Relaxed structures from a DFT study of Zr(N(CH3)2)2 adsorbed on Si-terminated ZrSi2(021) (axes c < a < b)

They can include metastable forms and reference structures, such as a clean host or a free molecule. Learned potentials proposed many of the starting structures, and made any amorphous part.

A slab (C4H12N2Si36Zr19), relaxed in rev-vdW-DF2 with the first 30 atoms held:
73
Lattice="9.9472 0 0 -3.7619 9.2084 0 0 0 27.5" pbc="T T F"
Si 2.498 0.55 6
Si 4.559 3.619 6
Si 6.621 6.689 6
Si 7.399 1.712 6.352
Si -0.487 4.781 6.352
Si 1.575 7.851 6.352
Zr 9.669 0.187 7.045
Zr 1.783 3.256 7.045
Zr 3.845 6.326 7.045
Zr 4.782 1.242 7.301
Zr 6.844 4.311 7.301
Zr -1.041 7.381 7.301
Si -0.833 2.787 7.993
Si 1.229 5.856 7.993
Si 3.291 8.926 7.993
Si 2.007 0.879 8.345
Si 4.068 3.949 8.345
Si 6.13 7.018 8.345
Si 5.917 2.707 9.291
Si -1.969 5.777 9.291
Si 0.093 8.846 9.291
Si 8.756 0.8 9.642
Si 0.871 3.869 9.642
Si 2.932 6.939 9.642
Zr 3.141 2.345 10.335
Zr 5.202 5.414 10.335
Zr -2.683 8.484 10.335
Zr 6.14 0.33 10.591
Zr 8.202 3.4 10.591
Zr 0.316 6.469 10.591
Si 0.525 1.87 11.278
Si 2.572 4.959 11.28
Si 4.642 8.021 11.251
Si 5.406 3.058 11.673
Si -2.495 6.12 11.658
Si -0.42 9.198 11.654
Si 7.242 1.822 12.581
Si -0.669 4.934 12.589
Si 1.36 7.956 12.578
Si 2.297 2.994 13.035
Si 4.314 5.975 13.011
Si -3.649 9.063 12.953
Zr -1.32 7.546 13.64
Zr 4.602 1.399 13.653
Zr 6.621 4.452 13.675
Zr 3.649 8.589 13.738
Zr -0.383 2.561 13.755
Zr 1.665 5.571 13.845
Si 1.922 1.004 14.532
Si 3.903 4.091 14.576
Si 5.954 7.095 14.556
Si -0.875 5.049 14.928
Si 1.186 8.104 14.916
Si 7.13 1.901 14.96
Zr 9.51 0.247 15.88
N 1.684 0.939 16.404
H 1.096 2.979 16.555
H -1.409 8.152 16.735
C 1.702 2.24 17.102
H 2.733 2.634 17.163
C -1.35 9.146 17.205
H 3.48 0.207 17.299
H 4.228 7.612 17.478
N 8.541 0.439 17.681
H 1.3 2.123 18.123
H 8.774 2.502 18.05
C 4.033 8.481 18.132
H 2.941 8.669 18.115
H -1.796 9.088 18.213
C 8.26 1.623 18.468
H 7.175 1.845 18.482
H 4.318 8.196 19.163
H 8.588 1.495 19.519

A slab (C4H12N2Si36Zr19), relaxed in rev-vdW-DF2 with the first 30 atoms held:
73
Lattice="9.9472 0 0 -3.7619 9.2084 0 0 0 27.5" pbc="T T F"
Si 2.498 0.55 6
Si 4.559 3.619 6
Si 6.621 6.689 6
Si 7.399 1.712 6.352
Si -0.487 4.781 6.352
Si 1.575 7.851 6.352
Zr 9.669 0.187 7.045
Zr 1.783 3.256 7.045
Zr 3.845 6.326 7.045
Zr 4.782 1.242 7.301
Zr 6.844 4.311 7.301
Zr -1.041 7.381 7.301
Si -0.833 2.787 7.993
Si 1.229 5.856 7.993
Si 3.291 8.926 7.993
Si 2.007 0.879 8.345
Si 4.068 3.949 8.345
Si 6.13 7.018 8.345
Si 5.917 2.707 9.291
Si -1.969 5.777 9.291
Si 0.093 8.846 9.291
Si 8.756 0.8 9.642
Si 0.871 3.869 9.642
Si 2.932 6.939 9.642
Zr 3.141 2.345 10.335
Zr 5.202 5.414 10.335
Zr -2.683 8.484 10.335
Zr 6.14 0.33 10.591
Zr 8.202 3.4 10.591
Zr 0.316 6.469 10.591
Si 2.561 4.961 11.25
Si 0.518 1.88 11.254
Si 4.641 8.018 11.254
Si 5.408 3.049 11.652
Si -2.478 6.171 11.721
Si -0.465 9.168 11.721
Si 7.24 1.819 12.576
Si -0.67 4.929 12.601
Si 1.369 7.965 12.601
Si 2.284 3.002 12.94
Si 4.269 5.958 12.939
Si -3.549 9.066 12.987
Zr 4.595 1.404 13.644
Zr 6.623 4.423 13.644
Zr -0.388 2.507 13.769
Zr 3.718 8.62 13.769
Zr 1.669 5.56 13.864
Zr -1.27 7.534 14.023
Si 1.944 1.162 14.444
Si 5.846 6.97 14.439
Si 3.896 4.065 14.539
Si 7.075 1.929 14.929
Si -0.829 4.943 14.946
Si 1.297 8.105 14.946
Zr -3.566 9.076 15.93
N -1.791 7.881 16.467
H 3.233 0.372 16.788
H 7.049 6.076 16.783
C -2.194 6.734 17.31
C -0.876 8.681 17.312
H -1.309 6.133 17.596
H 0.011 8.082 17.595
N 9.313 0.422 17.721
H 0.394 2.261 17.844
H 4.358 7.891 17.825
H -2.669 7.086 18.248
H -1.38 8.987 18.251
H 7.332 0.157 18.441
C -0.368 1.681 18.392
C 4.538 8.828 18.381
H 8.667 2.307 18.453
H 0.003 1.523 19.424
H 4.839 8.555 19.413

A slab (C4H12N2Si36Zr19), relaxed in rev-vdW-DF2 with the first 30 atoms held:
73
Lattice="9.9472 0 0 -3.7619 9.2084 0 0 0 27.5" pbc="T T F"
Si 2.498 0.55 6
Si 4.559 3.619 6
Si 6.621 6.689 6
Si 7.399 1.712 6.352
Si -0.487 4.781 6.352
Si 1.575 7.851 6.352
Zr 9.669 0.187 7.045
Zr 1.783 3.256 7.045
Zr 3.845 6.326 7.045
Zr 4.782 1.242 7.301
Zr 6.844 4.311 7.301
Zr -1.041 7.381 7.301
Si -0.833 2.787 7.993
Si 1.229 5.856 7.993
Si 3.291 8.926 7.993
Si 2.007 0.879 8.345
Si 4.068 3.949 8.345
Si 6.13 7.018 8.345
Si 5.917 2.707 9.291
Si -1.969 5.777 9.291
Si 0.093 8.846 9.291
Si 8.756 0.8 9.642
Si 0.871 3.869 9.642
Si 2.932 6.939 9.642
Zr 3.141 2.345 10.335
Zr 5.202 5.414 10.335
Zr -2.683 8.484 10.335
Zr 6.14 0.33 10.591
Zr 8.202 3.4 10.591
Zr 0.316 6.469 10.591
Si 0.506 1.882 11.28
Si 2.591 4.946 11.278
Si 4.639 8.017 11.251
Si 5.397 3.049 11.654
Si -2.486 6.134 11.658
Si -0.425 9.186 11.673
Si 7.219 1.871 12.578
Si -0.697 4.892 12.589
Si 1.413 7.954 12.581
Si 2.221 2.88 13.035
Si 4.301 6.09 12.953
Si -3.538 9.093 13.012
Zr 6.587 4.507 13.64
Zr 4.568 1.349 13.653
Zr -1.256 7.534 13.675
Zr 3.737 8.72 13.738
Zr -0.404 2.491 13.845
Zr 1.608 5.524 13.754
Si 3.921 3.979 14.532
Si 1.812 0.978 14.575
Si 5.99 7.152 14.558
Si 7.017 1.976 14.916
Si -0.881 5.039 14.928
Si 1.298 8.027 14.96
Zr 3.724 6.448 15.881
N 3.892 4.223 16.403
H 1.783 3.982 16.554
H 5.991 4.373 16.735
C 2.699 3.705 17.101
H 2.732 2.602 17.16
C 5.097 3.935 17.203
H 5.26 2.845 17.294
H 4.822 8.556 17.494
N 3.158 7.26 17.681
H 1.341 6.249 18.03
H 7.107 0.123 18.124
H 2.652 4.12 18.122
C 3.941 8.398 18.141
H 4.978 4.365 18.213
C 1.951 7.058 18.458
H 1.327 7.974 18.473
H 4.309 8.241 19.174
H 2.187 6.797 19.509

A slab (C4H12N2Si36Zr19), relaxed in rev-vdW-DF2 with the first 30 atoms held:
73
Lattice="9.9472 0 0 -3.7619 9.2084 0 0 0 27.5" pbc="T T F"
Si 2.498 0.55 6
Si 4.559 3.619 6
Si 6.621 6.689 6
Si 7.399 1.712 6.352
Si -0.487 4.781 6.352
Si 1.575 7.851 6.352
Zr 9.669 0.187 7.045
Zr 1.783 3.256 7.045
Zr 3.845 6.326 7.045
Zr 4.782 1.242 7.301
Zr 6.844 4.311 7.301
Zr -1.041 7.381 7.301
Si -0.833 2.787 7.993
Si 1.229 5.856 7.993
Si 3.291 8.926 7.993
Si 2.007 0.879 8.345
Si 4.068 3.949 8.345
Si 6.13 7.018 8.345
Si 5.917 2.707 9.291
Si -1.969 5.777 9.291
Si 0.093 8.846 9.291
Si 8.756 0.8 9.642
Si 0.871 3.869 9.642
Si 2.932 6.939 9.642
Zr 3.141 2.345 10.335
Zr 5.202 5.414 10.335
Zr -2.683 8.484 10.335
Zr 6.14 0.33 10.591
Zr 8.202 3.4 10.591
Zr 0.316 6.469 10.591
Si 0.509 1.889 11.317
Si 2.576 4.955 11.268
Si 4.629 8.026 11.276
Si -2.464 6.094 11.643
Si -0.408 9.184 11.646
Si 5.424 3.052 11.659
Si 7.259 1.828 12.612
Si -0.61 4.837 12.555
Si 1.413 7.963 12.583
Si 2.238 2.941 12.989
Si 4.343 6.03 12.984
Si -3.593 9.053 12.999
Zr 4.57 1.394 13.623
Zr 6.661 4.465 13.65
Zr -1.257 7.494 13.577
Zr 1.677 5.575 13.818
Zr 3.718 8.618 13.855
Zr -0.397 2.483 14.054
Si 1.966 0.819 14.393
Si 3.995 4.123 14.486
Si 5.953 7.118 14.543
Si 6.961 1.947 14.944
Si -0.842 5.1 14.867
Si 1.184 8.097 14.922
Zr 2.171 2.821 16.024
H 9.76 0.268 16.311
N 0.079 2.371 16.443
C -0.309 1.084 17.038
H 8.575 1.101 17.342
H 0.669 4.266 17.264
C -0.075 3.438 17.429
H -1.052 3.956 17.353
H 2.601 0.004 17.622
N 3.221 2.014 17.576
H 4.134 3.927 17.669
H 4.345 0.253 17.903
H 0.306 0.849 17.929
H 5.249 2.563 17.919
C 3.336 0.668 18.1
C 4.221 2.921 18.124
H 0.067 3.063 18.457
H 3.171 0.648 19.195
H 4.101 3.04 19.218

A slab (C4H12N2Si36Zr19), relaxed in rev-vdW-DF2 with the first 30 atoms held:
73
Lattice="9.9472 0 0 -3.7619 9.2084 0 0 0 27.5" pbc="T T F"
Si 2.498 0.55 6
Si 4.559 3.619 6
Si 6.621 6.689 6
Si 7.399 1.712 6.352
Si -0.487 4.781 6.352
Si 1.575 7.851 6.352
Zr 9.669 0.187 7.045
Zr 1.783 3.256 7.045
Zr 3.845 6.326 7.045
Zr 4.782 1.242 7.301
Zr 6.844 4.311 7.301
Zr -1.041 7.381 7.301
Si -0.833 2.787 7.993
Si 1.229 5.856 7.993
Si 3.291 8.926 7.993
Si 2.007 0.879 8.345
Si 4.068 3.949 8.345
Si 6.13 7.018 8.345
Si 5.917 2.707 9.291
Si -1.969 5.777 9.291
Si 0.093 8.846 9.291
Si 8.756 0.8 9.642
Si 0.871 3.869 9.642
Si 2.932 6.939 9.642
Zr 3.141 2.345 10.335
Zr 5.202 5.414 10.335
Zr -2.683 8.484 10.335
Zr 6.14 0.33 10.591
Zr 8.202 3.4 10.591
Zr 0.316 6.469 10.591
Si 0.529 1.877 11.278
Si 2.577 4.948 11.251
Si 4.629 8.021 11.279
Si 5.399 3.064 11.658
Si -2.487 6.116 11.673
Si -0.427 9.188 11.653
Si 7.188 1.823 12.589
Si -0.648 4.885 12.581
Si 1.396 8.01 12.578
Si 2.239 3.02 12.953
Si 4.347 6.024 13.012
Si -3.603 9.019 13.035
Zr 4.525 1.437 13.64
Zr 6.629 4.464 13.675
Zr 1.675 5.651 13.738
Zr -1.255 7.488 13.653
Zr -0.454 2.455 13.754
Zr 3.72 8.63 13.845
Si 1.86 0.909 14.531
Si 3.929 4.083 14.558
Si 5.936 7.117 14.575
Si 7.004 1.97 14.928
Si 1.194 8.114 14.916
Si -0.764 4.958 14.96
Zr 1.664 3.378 15.88
N 1.83 1.153 16.403
H -0.279 0.916 16.554
H 3.93 1.298 16.735
C 0.636 0.638 17.101
C 3.034 0.863 17.203
H -3.095 8.743 17.16
H -0.567 8.981 17.294
H 2.773 5.487 17.494
N 1.105 4.195 17.68
H -0.715 3.188 18.029
H 0.59 1.053 18.122
C 1.891 5.331 18.141
H 1.298 6.267 18.123
H 2.917 1.294 18.212
C -0.103 3.997 18.457
H -0.724 4.914 18.471
H 2.257 5.173 19.174
H 0.133 3.736 19.508
